Relaxed structures from a DFT study of these cases:
- an O vacancy near the interface of amorphous SiO2 on amorphous InGaZnO4
- an O vacancy with added H near the interface of amorphous SiO2 on amorphous InGaZnO4

They can include metastable forms and reference structures, such as a clean host or a free molecule. Learned potentials proposed many of the starting structures, and made any amorphous part.

A periodic cell (Ga20HIn20O149Si35Zn20, charge +2, net moment 1 μB), relaxed in r2SCAN:
245
Lattice="11 0 0 0 11 0 0 0 26.3236" pbc="T T T"
Si 9.366 10.076 0.12
O 4.793 10.268 0.074
O 7.674 9.968 0.205
O 9.842 0.532 0.493
O 6.787 1.885 0.453
O 1.579 7.475 0.516
Zn 8.905 2.124 0.557
O 4.702 3.726 0.604
Zn 0.485 5.79 0.596
Ga 6.319 0.146 0.736
O 2.196 2.509 0.749
O 2.136 10.421 0.814
In 5.434 5.789 0.916
O 9.575 6.01 1.012
O 6.659 7.47 1.155
O 10.04 9.014 1.175
In 8.647 7.569 1.886
Ga 0.929 8.717 1.889
Zn 3.031 3.883 1.973
O 9.113 3.214 2.144
In 1.885 0.996 2.181
O 1.096 4.736 2.214
O 6.044 10.81 2.503
O 4.312 5.416 2.677
Zn 4.595 9.402 2.66
O 2.705 8.465 2.837
Ga 10.732 3.608 2.861
O 10.976 7.477 3.093
O 0.722 10.256 3.139
O 6.042 2.861 3.219
Zn 7.879 2.43 3.333
O 3.493 10.946 3.34
O 0.514 2.038 3.403
O 3.184 2.561 3.455
Zn 3.672 7.003 3.726
O 8.174 8.566 3.664
Ga 5.548 4.527 3.795
Zn 7.395 10.298 3.849
O 7.01 5.646 3.885
Zn 0.808 5.91 3.894
In 5.011 1.236 4.001
Ga 2.234 9.846 4.148
O 8.544 0.846 4.222
O 5.133 8.255 4.23
O 10.369 4.511 4.501
In 10.621 0.606 4.665
Zn 6.842 7.434 4.813
In 9.969 8.181 4.779
O 2.418 6.157 4.952
Ga 2.502 2.209 5.136
In 8.412 4.924 5.29
O 6.17 10.943 5.284
O 1.722 0.559 5.42
O 4.766 4.627 5.472
O 7.247 3.205 5.713
O 2.65 9.029 5.71
O 8.602 6.938 5.828
O 10.549 9.841 5.786
O 4.209 1.905 5.929
Zn 5.026 9.374 5.922
O 0.209 7.003 6.105
In 7.849 1.222 6.348
O 10.037 1.821 6.348
O 1.804 3.554 6.256
Zn 10.802 3.612 6.335
Ga 3.112 4.945 6.257
Ga 1.925 7.521 6.481
Ga 5.596 3.502 6.739
O 6.193 7.975 6.859
O 9.369 4.76 7.262
In 1.939 10.474 7.255
O 3.189 6.433 7.4
Ga 9.972 6.6 7.456
O 8.088 10.491 7.525
Ga 4.444 0.97 7.644
Zn 9.959 9.818 7.635
O 4.24 10.142 7.576
O 6.064 1.841 7.655
O 3.884 3.89 7.881
O 6.373 4.902 7.867
Zn 5.228 6.618 7.894
Ga 7.475 8.776 7.915
O 1.607 8.58 8.174
O 2.692 1.234 8.256
O 9.188 8.08 8.277
Zn 10.271 1.617 8.37
Ga 2.303 3.011 8.436
O 8.409 2.241 8.511
O 0.261 10.949 8.491
Ga 7.904 4.051 8.573
O 0.474 3.208 8.737
O 0.412 6.091 8.696
Ga 6.763 1.492 9.421
In 2.272 6.944 9.377
O 4.428 7.585 9.477
Ga 10.768 4.669 9.633
O 6.821 9 9.647
O 4.979 0.719 9.724
Zn 4.769 4.083 9.745
In 4.748 9.62 9.715
O 8.927 4.995 9.814
Zn 0.887 9.624 9.982
O 6.541 3.278 10.086
O 3.041 3.072 10.247
O 3.458 5.573 10.592
O 2.802 10.099 10.708
O 7.536 0.64 10.881
In 3.076 1.12 10.886
In 8.31 9.624 10.933
O 10.265 10.275 10.891
O 1.405 7.965 11.091
Ga 8.113 5.862 11.211
O 0.427 4.968 11.345
O 6.281 5.933 11.266
Ga 4.704 6.839 11.254
O 9.697 2.446 11.383
Zn 2.287 4.3 11.549
O 9.027 7.368 11.666
Ga 10.53 0.864 11.815
O 1.225 1.554 11.91
In 7.691 2.49 11.902
O 4.739 8.593 11.985
In 0.164 6.926 12.4
O 8.084 4.524 12.538
Zn 10.25 3.924 12.579
In 2.675 8.938 12.693
O 5.766 2.771 12.857
O 7.543 9.483 12.924
O 3.597 1.293 12.967
In 6.09 4.812 13.175
O 4.403 5.953 13.159
O 9.909 0.067 13.446
O 2.427 4.212 13.494
O 2.07 6.923 13.535
Zn 8.548 7.924 13.55
Ga 5.743 9.201 13.484
O 5.894 0.197 13.653
Si 5.021 1.559 13.683
O 10.241 5.592 13.734
O 1.378 10.188 13.699
O 10.403 8.416 13.75
Zn 7.898 0.151 13.948
In 1.781 2.066 13.885
Si 3.007 5.672 14.004
O 8.167 2.061 14.101
O 10.761 2.788 14.09
Si 10.862 9.917 14.153
O 6.669 7.558 14.325
O 4.124 9.142 14.472
Si 9.441 2.556 14.993
O 4.695 2.121 15.158
O 6.618 5.092 15.256
Si 9.827 5.465 15.274
H 7.344 4.461 15.506
O 9.031 4.055 15.566
O 3.414 5.627 15.577
O 8.709 6.632 15.613
Si 7.078 6.672 15.614
O 10.488 10.082 15.736
O 1.77 1.81 15.853
Si 4.05 9.574 16.053
O 9.712 1.577 16.244
O 0.12 5.594 16.192
O 5.427 10.404 16.293
O 7.95 10.697 16.345
O 2.708 10.379 16.387
Si 9.549 0.019 16.646
Si 4.839 2.262 16.77
Si 2.324 0.851 16.992
O 6.498 7.129 17.008
O 4.617 3.809 17.096
Si 3.59 5.05 17.095
O 4.16 8.333 17.056
Si 6.575 0.081 17.192
O 6.316 1.688 17.173
O 3.738 1.415 17.58
O 2.112 4.704 17.656
Si 0.66 5.43 17.7
Si 5.17 7.425 17.919
O 4.334 6.069 18.11
O 1.289 0.748 18.22
O 9.862 10.767 18.193
O 0.795 6.938 18.275
O 10.601 4.565 18.556
O 6.599 10.533 18.702
Si 10.92 0.652 19.064
O 10.161 2.061 19.278
O 5.784 8.099 19.256
O 2.763 8.121 19.637
Si 1.348 7.336 19.735
Si 10.405 3.556 19.81
Si 5.958 9.611 19.878
O 4.445 10.018 20.297
O 3.233 3.82 20.372
O 1.585 5.961 20.531
O 0.324 8.314 20.518
O 0.223 10.959 20.472
O 0.738 3.497 20.699
Si 4.825 3.888 20.667
O 9.169 4.075 20.737
O 5.136 5.476 20.889
Si 3.435 8.905 20.897
Si 1.937 4.485 21.063
O 6.815 9.735 21.228
Si 0.675 9.682 21.338
O 2.26 9.681 21.678
O 4.151 7.796 21.852
O 5.089 3.063 22.048
Si 5.05 6.48 22.146
Si 8.905 3.944 22.328
O 6.564 6.937 22.415
O 7.649 2.984 22.608
O 2.107 4.65 22.655
O 10.92 9.739 22.742
O 6.143 0.809 22.823
Si 6.837 10.346 22.758
O 8.971 8.011 22.871
Si 6.196 2.402 23.019
O 10.268 3.43 23.018
O 8.601 5.384 23.075
O 8.421 10.589 23.06
Si 7.916 6.865 23.251
O 4.464 5.63 23.424
Si 9.505 9.453 23.418
O 6.177 9.359 23.833
Si 3.006 5.061 23.916
O 5.828 2.813 24.549
Si 10.646 3.427 24.595
O 2.374 6.343 24.704
O 0.81 2.337 24.838
O 3.037 3.71 24.833
O 7.621 6.917 24.856
O 9.743 9.439 25.006
O 2.868 9.079 25.075
O 3.062 0.924 25.157
O 10.963 4.913 25.204
O 9.194 3.149 25.31
Si 2.315 2.371 25.45
In 8.753 5.245 25.637
In 6.218 8.445 25.636
Si 2.776 7.563 25.698
Si 3.192 10.462 25.902
Si 6.001 3.189 26.112
O 4.328 7.264 26.184
O 6.92 4.536 26.314

A periodic cell (Ga20HIn20O149Si35Zn20, charge +3), relaxed in r2SCAN:
245
Lattice="11 0 0 0 11 0 0 0 26.3236" pbc="T T T"
O 6.93 4.546 0
Si 9.393 10.072 0.093
O 4.823 10.293 0.086
O 7.704 9.983 0.234
O 9.88 0.537 0.406
O 6.795 1.895 0.392
O 1.655 7.446 0.488
Zn 8.93 2.114 0.56
O 4.687 3.751 0.556
Zn 0.549 5.778 0.64
O 2.198 2.522 0.723
Ga 6.339 0.168 0.752
O 2.16 10.436 0.806
In 5.489 5.795 0.987
O 9.655 5.987 1.088
O 10.101 9.015 1.132
O 6.763 7.441 1.178
In 8.749 7.578 1.941
Ga 0.968 8.726 1.894
Zn 3.039 3.889 1.987
O 9.11 3.213 2.134
In 1.902 1.008 2.188
O 1.123 4.73 2.242
O 6.071 10.828 2.511
O 4.325 5.41 2.69
Zn 4.619 9.417 2.684
O 2.713 8.469 2.831
Ga 10.73 3.613 2.867
O 10.976 7.492 3.095
O 0.739 10.264 3.132
O 6.042 2.867 3.189
O 3.513 10.947 3.337
O 0.503 2.033 3.38
Zn 7.886 2.449 3.364
O 3.183 2.55 3.443
Zn 3.678 7.009 3.739
O 8.208 8.586 3.683
Ga 5.565 4.521 3.818
O 7.021 5.646 3.887
Zn 0.798 5.915 3.93
Zn 7.413 10.308 3.867
In 5.029 1.242 4.007
O 8.561 0.856 4.229
O 5.149 8.253 4.219
Ga 2.245 9.863 4.156
O 10.366 4.514 4.5
In 10.636 0.616 4.676
Zn 6.859 7.438 4.817
In 9.99 8.197 4.815
O 2.427 6.162 4.953
Ga 2.522 2.216 5.143
In 8.415 4.93 5.312
O 6.174 10.942 5.286
O 1.744 0.563 5.408
O 4.771 4.628 5.48
O 7.246 3.198 5.681
O 2.67 9.028 5.705
O 8.613 6.946 5.832
O 10.605 9.851 5.806
O 4.228 1.916 5.927
Zn 5.033 9.372 5.925
O 0.225 6.992 6.107
O 1.812 3.562 6.242
Ga 3.117 4.949 6.265
In 7.865 1.229 6.359
O 10.053 1.825 6.355
Zn 10.815 3.617 6.352
Ga 1.938 7.528 6.489
Ga 5.599 3.497 6.744
O 6.198 7.968 6.85
O 9.38 4.761 7.267
In 1.941 10.475 7.253
O 3.199 6.434 7.404
Ga 9.989 6.597 7.471
O 8.106 10.478 7.499
O 4.245 10.14 7.576
Ga 4.454 0.967 7.651
O 6.075 1.837 7.653
Zn 9.973 9.821 7.652
O 3.891 3.892 7.89
O 6.393 4.898 7.851
Zn 5.239 6.613 7.897
Ga 7.486 8.77 7.903
O 2.699 1.237 8.239
O 1.616 8.579 8.173
O 9.199 8.081 8.276
Zn 10.284 1.618 8.382
O 8.415 2.234 8.507
Ga 2.316 3.008 8.453
O 0.275 10.954 8.502
Ga 7.904 4.043 8.589
O 0.485 3.212 8.732
O 0.421 6.09 8.705
Ga 6.766 1.485 9.424
In 2.283 6.941 9.382
O 4.438 7.575 9.482
Ga 10.775 4.666 9.639
O 6.825 9.002 9.631
O 4.981 0.717 9.72
In 4.753 9.613 9.711
Zn 4.771 4.08 9.762
O 8.934 4.988 9.82
Zn 0.898 9.622 9.989
O 6.548 3.276 10.082
O 3.05 3.061 10.259
O 3.463 5.566 10.605
O 2.812 10.091 10.709
O 7.538 0.631 10.882
In 3.085 1.109 10.902
In 8.315 9.609 10.922
O 10.268 10.264 10.887
O 1.414 7.957 11.094
Ga 8.111 5.85 11.219
O 0.435 4.958 11.349
O 6.279 5.918 11.276
Ga 4.708 6.832 11.262
O 9.7 2.435 11.377
Zn 2.293 4.292 11.56
O 9.026 7.361 11.655
Ga 10.534 0.854 11.808
O 1.229 1.542 11.913
In 7.694 2.481 11.901
O 4.739 8.581 11.995
In 0.166 6.915 12.395
O 8.078 4.509 12.541
Zn 10.253 3.91 12.573
In 2.677 8.921 12.698
O 5.766 2.756 12.86
O 7.537 9.474 12.909
O 3.598 1.279 12.985
In 6.088 4.798 13.186
O 4.406 5.944 13.19
O 9.913 0.056 13.442
O 2.429 4.196 13.504
O 2.066 6.905 13.545
Zn 8.547 7.918 13.536
Ga 5.745 9.193 13.489
O 5.893 0.185 13.675
Si 5.024 1.55 13.695
O 10.214 5.587 13.718
O 10.4 8.402 13.74
O 1.381 10.171 13.702
Zn 7.903 0.141 13.919
In 1.779 2.054 13.889
Si 3.003 5.656 14.02
O 8.168 2.048 14.097
O 10.763 2.779 14.088
Si 10.863 9.901 14.145
O 6.695 7.559 14.348
O 4.127 9.126 14.482
Si 9.443 2.539 14.988
O 4.701 2.124 15.17
O 6.623 5.087 15.27
Si 9.829 5.445 15.262
H 7.346 4.452 15.516
O 9.037 4.036 15.569
O 3.385 5.598 15.604
Si 7.098 6.663 15.63
O 8.726 6.608 15.652
O 10.479 10.053 15.728
O 1.762 1.794 15.861
O 0.157 5.558 16.142
Si 4.042 9.56 16.057
O 9.714 1.551 16.233
O 5.411 10.398 16.314
O 7.938 10.682 16.341
O 2.694 10.354 16.398
Si 9.539 10.993 16.629
Si 4.827 2.246 16.784
Si 2.314 0.83 16.994
O 6.507 7.12 17.026
O 4.592 3.786 17.143
Si 3.574 5.034 17.121
O 4.159 8.321 17.066
Si 6.573 0.072 17.191
O 6.305 1.677 17.2
O 3.726 1.392 17.587
O 2.097 4.716 17.723
Si 0.637 5.427 17.667
Si 5.169 7.406 17.914
O 4.327 6.059 18.128
O 1.282 0.728 18.232
O 0.73 6.942 18.239
O 9.855 10.735 18.178
O 10.532 4.593 18.504
O 6.621 10.51 18.704
Si 10.885 0.664 19.029
O 10.103 2.071 19.168
O 5.749 8.078 19.281
O 2.69 8.099 19.611
Si 10.326 3.552 19.721
Si 1.232 7.389 19.694
Si 5.922 9.612 19.852
O 4.39 10.048 20.186
O 0.237 8.434 20.412
O 0.145 0.066 20.495
O 0.681 3.492 20.598
O 1.373 6.053 20.595
O 3.158 4.044 20.707
O 9.123 4.036 20.701
O 5.355 5.529 20.813
Si 3.36 8.973 20.798
Si 1.685 4.586 21.143
O 6.696 9.694 21.258
Si 0.609 9.755 21.295
Si 4.529 4.289 21.451
O 2.206 9.74 21.601
O 4.117 7.873 21.783
O 5.236 2.983 21.942
Si 5.078 6.633 21.984
Si 8.901 3.921 22.299
O 7.723 2.88 22.629
O 6.442 6.954 22.683
O 10.901 9.719 22.721
O 1.692 4.712 22.757
O 8.925 8 22.818
Si 6.814 10.311 22.779
O 6.112 0.771 22.89
O 4.2 5.324 22.868
Si 6.268 2.35 23.045
O 10.273 3.473 23.008
O 8.514 5.366 22.966
O 8.406 10.574 22.994
Si 7.933 6.841 23.299
Si 9.478 9.436 23.383
Si 2.791 5.02 23.871
O 6.21 9.34 23.893
O 5.83 2.894 24.507
Si 10.668 3.45 24.584
O 2.583 6.414 24.611
O 3.011 3.685 24.741
O 0.807 2.323 24.802
O 7.755 6.899 24.91
O 9.694 9.408 24.97
O 3.083 0.927 25.137
O 2.933 9.091 25.078
O 0.049 4.916 25.213
O 9.225 3.186 25.322
Si 2.3 2.345 25.437
Si 2.873 7.589 25.714
In 6.313 8.445 25.701
In 8.798 5.232 25.753
Si 3.232 10.478 25.911
Si 6 3.211 26.099
O 4.417 7.273 26.202

A periodic cell (Ga20HIn20O149Si35Zn20, charge +1), relaxed in r2SCAN:
245
Lattice="11 0 0 0 11 0 0 0 26.3236" pbc="T T T"
O 4.807 10.28 0.031
Si 9.362 10.065 0.112
O 7.671 9.971 0.186
O 9.844 0.527 0.449
O 6.793 1.886 0.444
O 1.569 7.483 0.504
Zn 8.906 2.118 0.565
O 4.699 3.721 0.596
Zn 0.487 5.787 0.592
Ga 6.319 0.149 0.73
O 2.194 2.514 0.738
O 2.159 10.441 0.804
In 5.428 5.791 0.92
O 9.579 6.009 1.004
O 6.667 7.463 1.142
O 10.028 9.012 1.177
In 8.649 7.553 1.907
Ga 0.912 8.702 1.904
Zn 3.02 3.887 1.976
O 9.098 3.218 2.139
In 1.89 0.998 2.18
O 1.09 4.737 2.207
O 6.038 10.802 2.49
O 4.298 5.412 2.67
Zn 4.59 9.394 2.668
O 2.684 8.458 2.835
Ga 10.723 3.607 2.854
O 10.951 7.467 3.094
O 0.716 10.253 3.127
O 6.029 2.862 3.2
O 3.493 10.937 3.337
O 0.495 2.029 3.378
Zn 7.871 2.441 3.352
O 3.169 2.551 3.444
Zn 3.659 6.998 3.725
O 8.165 8.562 3.672
Ga 5.545 4.528 3.788
Zn 7.387 10.294 3.845
O 7.006 5.649 3.872
Zn 0.795 5.905 3.904
In 5.009 1.234 3.995
Ga 2.225 9.847 4.147
O 8.54 0.84 4.211
O 5.122 8.246 4.222
O 10.366 4.508 4.494
In 10.614 0.604 4.659
Zn 6.831 7.429 4.821
In 9.958 8.18 4.793
O 2.409 6.152 4.949
Ga 2.5 2.208 5.135
In 8.407 4.924 5.285
O 6.16 10.937 5.276
O 1.717 0.557 5.407
O 4.761 4.624 5.464
O 7.243 3.195 5.687
O 2.649 9.025 5.706
O 8.594 6.935 5.838
O 10.566 9.838 5.788
O 4.206 1.905 5.921
Zn 5.012 9.371 5.916
O 0.205 6.995 6.108
In 7.844 1.214 6.342
O 10.033 1.816 6.343
O 1.799 3.552 6.253
Zn 10.798 3.607 6.332
Ga 3.109 4.944 6.256
Ga 1.92 7.521 6.484
Ga 5.596 3.501 6.731
O 6.182 7.971 6.845
In 1.928 10.474 7.25
O 9.367 4.753 7.258
O 3.185 6.431 7.398
Ga 9.969 6.593 7.464
O 8.087 10.481 7.513
Ga 4.438 0.973 7.639
O 6.062 1.837 7.646
Zn 9.956 9.813 7.635
O 4.233 10.144 7.572
O 6.382 4.898 7.85
O 3.885 3.888 7.878
Zn 5.227 6.611 7.891
Ga 7.47 8.766 7.902
O 2.686 1.236 8.248
O 1.605 8.578 8.176
O 9.183 8.076 8.283
Zn 10.267 1.614 8.368
Ga 2.299 3.013 8.435
O 8.404 2.238 8.511
O 0.255 10.947 8.494
Ga 7.91 4.052 8.561
O 0.468 3.203 8.741
O 0.407 6.088 8.705
Ga 6.756 1.494 9.415
In 2.271 6.937 9.379
O 4.426 7.581 9.476
Ga 10.77 4.662 9.642
O 6.812 8.997 9.634
O 4.974 0.726 9.72
Zn 4.76 4.086 9.744
In 4.742 9.622 9.701
O 8.928 4.986 9.816
Zn 0.89 9.62 9.977
O 6.535 3.281 10.086
O 3.033 3.072 10.248
O 3.466 5.571 10.607
O 2.801 10.1 10.712
O 7.534 0.644 10.88
In 3.079 1.121 10.889
In 8.313 9.626 10.899
O 10.274 10.269 10.903
O 1.407 7.962 11.096
Ga 8.119 5.864 11.208
Ga 4.709 6.847 11.249
O 6.29 5.949 11.285
O 9.701 2.443 11.394
O 0.425 4.963 11.358
Zn 2.287 4.301 11.554
O 9.043 7.364 11.663
Ga 10.538 0.862 11.812
O 1.23 1.554 11.923
In 7.689 2.502 11.883
O 4.741 8.597 11.99
In 0.163 6.925 12.403
O 8.09 4.525 12.538
Zn 10.242 3.927 12.588
In 2.674 8.937 12.684
O 5.773 2.775 12.867
O 7.542 9.491 12.9
O 3.602 1.297 12.977
In 6.094 4.82 13.175
O 4.409 5.965 13.179
O 9.923 0.073 13.457
O 2.435 4.213 13.504
O 2.065 6.922 13.55
Zn 8.549 7.938 13.527
Ga 5.748 9.21 13.477
O 5.899 0.201 13.663
Si 5.027 1.564 13.689
O 10.232 5.598 13.749
O 1.387 10.181 13.717
O 10.4 8.418 13.761
Zn 7.911 0.162 13.893
In 1.784 2.073 13.89
Si 3.01 5.676 14.011
O 8.172 2.063 14.107
O 10.766 2.798 14.105
Si 10.869 9.916 14.161
O 6.702 7.575 14.341
O 4.136 9.143 14.48
Si 9.443 2.555 15
O 4.704 2.122 15.168
O 6.629 5.103 15.261
Si 9.831 5.462 15.289
H 7.352 4.468 15.509
O 9.034 4.052 15.583
O 3.41 5.631 15.589
Si 7.097 6.679 15.626
O 8.724 6.624 15.664
O 10.496 10.081 15.746
O 1.779 1.818 15.862
Si 4.058 9.579 16.055
O 0.136 5.579 16.195
O 9.717 1.576 16.252
O 5.431 10.41 16.307
O 2.718 10.386 16.396
O 7.957 10.689 16.371
Si 9.553 0.017 16.652
Si 4.851 2.267 16.778
Si 2.336 0.858 16.997
O 6.499 7.134 17.015
O 4.63 3.816 17.1
Si 3.597 5.051 17.101
O 4.161 8.34 17.064
Si 6.583 0.085 17.2
O 6.329 1.694 17.181
O 3.749 1.423 17.588
O 2.123 4.698 17.671
Si 0.672 5.426 17.702
Si 5.172 7.43 17.922
O 4.333 6.075 18.117
O 1.306 0.752 18.231
O 9.878 10.765 18.198
O 0.807 6.938 18.271
O 10.609 4.568 18.563
O 6.599 10.542 18.713
Si 10.934 0.651 19.067
O 10.175 2.06 19.282
O 5.782 8.104 19.261
O 2.771 8.13 19.64
Si 1.362 7.335 19.731
Si 10.411 3.557 19.813
Si 5.961 9.615 19.882
O 4.45 10.023 20.312
O 3.235 3.791 20.364
O 1.607 5.957 20.517
O 0.334 8.308 20.517
O 0.231 10.955 20.475
O 0.74 3.503 20.708
Si 4.835 3.872 20.654
O 9.168 4.069 20.732
O 5.097 5.473 20.888
Si 3.44 8.908 20.906
Si 1.952 4.482 21.057
O 6.828 9.734 21.226
Si 0.678 9.676 21.341
O 2.262 9.68 21.685
O 4.152 7.798 21.861
O 5.079 3.064 22.057
Si 5.047 6.477 22.147
Si 8.901 3.938 22.324
O 6.569 6.925 22.389
O 7.645 2.978 22.599
O 2.126 4.661 22.645
O 10.919 9.729 22.741
O 6.146 0.803 22.818
Si 6.843 10.34 22.757
O 8.968 8.005 22.853
Si 6.194 2.397 23.019
O 10.262 3.422 23.014
O 8.601 5.38 23.059
O 8.426 10.584 23.064
Si 7.914 6.859 23.239
O 4.476 5.636 23.436
Si 9.504 9.439 23.417
O 6.183 9.341 23.818
Si 3.011 5.072 23.917
O 5.827 2.807 24.546
Si 10.645 3.429 24.592
O 2.374 6.358 24.692
O 0.814 2.343 24.825
O 3.036 3.721 24.829
O 7.617 6.912 24.84
O 9.739 9.407 25.003
O 3.067 0.936 25.134
O 2.866 9.089 25.065
O 10.965 4.918 25.189
O 9.197 3.15 25.314
Si 2.317 2.377 25.444
In 8.749 5.245 25.64
In 6.217 8.447 25.636
Si 2.771 7.575 25.695
Si 3.201 10.475 25.886
Si 6 3.188 26.111
O 4.321 7.272 26.185
O 6.914 4.54 26.3

A periodic cell (Ga20HIn20O149Si35Zn20, charge +1), relaxed in r2SCAN:
245
Lattice="11 0 0 0 11 0 0 0 26.3236" pbc="T T T"
O 4.743 10.276 0.049
Si 9.31 10.056 0.099
O 7.615 9.952 0.157
O 6.684 1.869 0.293
O 9.741 0.543 0.379
O 4.615 3.75 0.503
O 1.564 7.433 0.5
Zn 8.833 2.142 0.601
Zn 0.458 5.756 0.589
Ga 6.27 0.144 0.718
O 2.157 2.478 0.708
O 2.085 10.402 0.8
In 5.423 5.774 0.957
O 9.559 6.013 0.988
O 6.692 7.422 1.156
O 10.003 9.037 1.179
In 8.676 7.551 1.947
Ga 0.934 8.707 1.902
Zn 2.98 3.868 1.982
In 1.891 0.986 2.199
O 9.026 3.229 2.168
O 1.06 4.716 2.194
O 6.071 10.788 2.481
O 4.304 5.375 2.678
Zn 4.638 9.373 2.728
O 2.705 8.441 2.831
Ga 10.673 3.606 2.862
O 6.002 2.844 3.144
O 10.94 7.464 3.08
O 0.738 10.235 3.138
O 0.42 1.997 3.293
O 3.517 10.918 3.309
O 3.129 2.523 3.433
Zn 7.86 2.488 3.492
Zn 3.666 6.978 3.744
O 8.172 8.556 3.692
Ga 5.569 4.505 3.802
O 7.027 5.631 3.911
Zn 0.796 5.902 3.92
Zn 7.408 10.294 3.883
In 5.034 1.206 4
O 5.141 8.2 4.25
Ga 2.252 9.839 4.154
O 8.558 0.832 4.253
O 10.356 4.526 4.495
In 10.65 0.616 4.671
In 9.973 8.191 4.807
O 2.42 6.139 4.937
Zn 6.838 7.406 4.886
Ga 2.574 2.225 5.181
O 6.138 10.876 5.27
O 1.769 0.571 5.38
In 8.405 4.949 5.395
O 4.775 4.599 5.458
O 7.29 3.159 5.569
O 2.685 9.016 5.708
O 10.629 9.842 5.776
O 4.282 1.912 5.909
O 8.603 6.968 5.864
Zn 5.018 9.308 5.973
O 0.207 7.006 6.109
O 10.122 1.876 6.316
O 1.874 3.578 6.263
Zn 10.885 3.668 6.34
Ga 3.164 4.995 6.297
In 7.94 1.261 6.377
Ga 1.909 7.542 6.524
Ga 5.641 3.519 6.744
O 6.214 7.942 6.939
In 2.007 10.504 7.246
O 9.462 4.78 7.295
O 8.198 10.495 7.428
O 3.041 6.41 7.452
Ga 10.016 6.634 7.516
O 6.15 1.84 7.626
Zn 10.062 9.829 7.648
O 4.259 10.159 7.585
Ga 4.521 0.98 7.657
O 6.606 4.919 7.662
O 4.01 3.918 7.908
Ga 7.523 8.84 7.868
O 2.76 1.283 8.177
O 1.587 8.636 8.178
Zn 10.377 1.673 8.35
O 9.219 8.131 8.293
Zn 5.669 6.627 8.377
O 0.336 0.011 8.461
O 8.502 2.229 8.466
Ga 2.411 3.041 8.474
Ga 7.977 4.041 8.604
O 0.574 3.264 8.754
O 0.373 6.169 8.786
Ga 6.829 1.485 9.437
In 2.293 6.981 9.41
O 4.358 7.659 9.516
O 6.847 9.13 9.575
O 5.044 0.739 9.71
Ga 10.79 4.685 9.671
In 4.761 9.641 9.74
Zn 4.851 4.136 9.841
O 6.635 3.321 9.937
O 8.953 4.916 9.933
Zn 0.96 9.68 9.987
O 3.151 3.049 10.262
O 6.284 6.136 10.425
O 3.496 5.58 10.587
O 2.861 10.157 10.779
O 10.333 10.357 10.837
O 7.694 0.726 10.886
In 8.39 9.631 10.859
In 3.203 1.157 11.035
O 1.405 8.035 11.098
Ga 7.936 5.884 11.204
O 0.559 4.997 11.327
Ga 4.781 6.768 11.328
O 9.801 2.553 11.413
Zn 2.385 4.289 11.538
O 8.979 7.337 11.637
Ga 10.608 0.926 11.8
In 7.763 2.723 11.803
O 1.308 1.616 11.994
O 4.747 8.523 12.095
In 0.146 6.935 12.336
O 5.739 2.542 12.391
Zn 10.611 3.852 12.619
O 7.621 4.698 12.586
In 2.695 8.975 12.764
O 7.562 9.491 12.769
O 3.64 1.163 13.126
O 4.582 5.756 13.087
O 9.949 0.093 13.377
O 2.196 6.905 13.41
Zn 7.936 0.256 13.547
O 2.467 4.203 13.472
Zn 8.512 7.939 13.525
Ga 5.766 9.248 13.546
Si 5.154 1.583 13.599
O 10.234 5.522 13.621
O 5.97 0.171 13.7
O 10.404 8.419 13.677
O 1.367 10.179 13.842
In 5.987 4.271 13.905
Si 3.127 5.66 13.895
In 1.917 2.069 14.02
O 8.246 2.123 13.982
Si 10.809 9.915 14.149
O 10.884 2.719 14.171
O 6.684 7.837 14.441
O 4.114 9.333 14.58
O 5.179 2.584 14.845
Si 9.473 2.564 14.97
Si 9.76 5.463 15.164
O 8.681 6.67 15.418
O 9.069 4.046 15.514
O 6.348 5.369 15.547
O 3.431 5.679 15.491
Si 7.035 6.781 15.638
O 10.221 10.039 15.678
O 2.204 2.122 16.001
O 0.062 5.647 16.094
Si 4.087 9.842 16.134
O 9.726 1.577 16.226
O 5.325 10.864 16.372
O 2.746 10.609 16.605
Si 9.46 0.048 16.684
O 7.84 10.904 16.665
Si 3.595 5.2 17.02
O 6.705 7.437 17.079
Si 2.468 1.11 17.193
O 4.441 3.842 17.171
O 4.329 8.616 17.152
Si 6.46 0.328 17.404
Si 0.564 5.481 17.602
O 2.108 5 17.653
O 6.29 1.922 17.759
Si 5.309 7.571 17.881
O 4.436 6.219 17.969
Si 4.892 2.662 18.142
O 1.228 1.081 18.224
O 3.726 1.544 18.173
O 9.981 10.739 18.179
O 0.462 6.961 18.267
O 10.611 4.457 18.432
O 6.35 10.579 18.837
Si 10.929 0.701 19.068
O 10.019 2.012 19.371
O 5.768 8.061 19.369
O 2.523 8.091 19.558
Si 10.349 3.54 19.733
Si 1.073 7.367 19.686
Si 5.835 9.572 19.97
Si 4.709 3.812 20.296
O 3.132 4.048 20.431
O 4.306 9.869 20.449
O 0.382 10.994 20.445
O 0.089 8.374 20.48
O 0.677 3.479 20.649
O 1.289 6.02 20.552
O 9.142 4.148 20.659
O 5.424 5.167 20.812
Si 3.281 8.691 20.865
Si 1.745 4.582 21.076
Si 0.59 9.668 21.33
O 6.726 9.748 21.298
O 4.001 7.432 21.622
H 4.376 1.962 21.716
O 4.969 2.731 21.768
O 2.14 9.407 21.763
Si 5.033 6.247 21.994
Si 8.838 3.98 22.233
O 7.5 3.054 22.396
O 6.449 6.887 22.388
O 1.882 4.688 22.671
O 10.777 9.818 22.696
O 8.844 8.035 22.829
Si 6.742 10.298 22.829
O 6.057 0.789 22.904
Si 6.189 2.373 22.992
O 10.126 3.378 22.986
O 8.534 5.396 22.992
O 4.382 5.365 23.213
Si 7.821 6.856 23.209
O 8.302 10.591 23.171
Si 9.413 9.447 23.428
Si 2.922 4.984 23.861
O 6.046 9.303 23.856
O 5.753 2.944 24.419
Si 10.543 3.403 24.567
O 2.958 3.602 24.717
O 2.445 6.29 24.698
O 0.706 2.308 24.809
O 7.55 6.884 24.812
O 9.7 9.36 25.002
O 2.965 0.868 25.099
O 2.842 9.035 25.071
O 10.897 4.892 25.155
O 9.099 3.147 25.303
Si 2.218 2.312 25.419
In 8.703 5.255 25.646
Si 2.776 7.525 25.707
In 6.189 8.419 25.679
Si 3.141 10.429 25.894
Si 5.92 3.211 26.042
O 4.328 7.249 26.203
O 6.866 4.529 26.279
